Relaxed point defects in CaSnN2 (R-3m)

Each is one defect in a periodic cell, named by the atoms that it adds and removes. Nearby atoms may have rearranged, and its site needn't be the most stable one. Unless it was free, the lattice is the bulk crystal's, which may come from another functional.

One N vacancy (Ca18N35Sn18, net moment 1 μB), relaxed in r2SCAN:
71
Lattice="-3.3082 -7.64 5.5122 -8.2706 -0.955 -5.5122 -16.5412 -11.4601 -16.5367" pbc="T T T"
N -23.123 -11.496 -20.502
Sn -23.103 -13.404 -19.352
N -21.521 -12.408 -18.077
Ca -21.508 -14.309 -16.516
Ca -19.835 -11.457 -16.507
Ca -16.549 -11.47 -16.514
N -21.509 -16.227 -14.968
N -18.212 -10.495 -14.972
N -19.824 -13.361 -14.934
Sn -24.799 -18.138 -13.764
Sn -23.149 -15.277 -13.773
Sn -19.847 -15.293 -13.755
Sn -18.187 -12.421 -13.715
Sn -16.535 -9.557 -13.715
N -23.142 -17.19 -12.569
N -19.858 -17.214 -12.571
N -21.507 -14.324 -12.57
N -18.211 -14.441 -12.535
N -14.799 -8.529 -12.546
Ca -18.204 -16.282 -10.992
Ca -21.494 -16.235 -10.999
Ca -19.843 -13.376 -11.017
Ca -16.563 -13.436 -11.01
Ca -14.841 -10.45 -11.007
Ca -13.203 -7.617 -11.008
N -16.533 -15.283 -9.473
N -18.19 -12.414 -9.485
N -14.894 -12.403 -9.493
N -16.548 -9.559 -9.49
N -13.235 -9.54 -9.468
N -11.577 -6.671 -9.457
N -19.843 -15.307 -9.423
Sn -18.183 -14.326 -8.256
Sn -16.538 -11.458 -8.285
Sn -13.235 -11.45 -8.25
Sn -14.89 -8.591 -8.266
Sn -13.227 -5.738 -8.258
Sn -11.587 -8.586 -8.248
Sn -9.93 -5.729 -8.247
N -16.524 -13.353 -7.079
N -14.898 -10.504 -7.077
N -13.252 -7.625 -7.061
N -11.592 -4.753 -7.055
N -8.266 -4.771 -7.065
N -11.664 -10.467 -7.026
N -9.999 -7.586 -7.024
Ca -14.877 -12.409 -5.511
Ca -13.252 -9.54 -5.492
Ca -9.976 -9.522 -5.518
Ca -11.599 -6.664 -5.489
Ca -8.272 -6.689 -5.514
Ca -9.919 -3.819 -5.489
Ca -6.606 -3.836 -5.53
N -11.583 -8.598 -3.951
N -9.925 -5.738 -3.953
N -8.235 -2.89 -3.969
N -4.952 -2.871 -3.954
N -13.23 -11.464 -3.945
N -6.615 -5.728 -3.947
Sn -9.929 -7.647 -2.752
Sn -11.577 -10.509 -2.75
Sn -8.279 -4.792 -2.749
Sn -3.292 -1.911 -2.74
N -9.926 -9.556 -1.562
N -8.265 -6.703 -1.558
N -6.631 -3.802 -1.543
N -1.659 -0.96 -1.541
Ca -8.26 -8.605 -0.018
Ca -6.619 -5.736 0.011
N -6.618 -7.641 1.575
Sn -4.962 -6.686 2.778
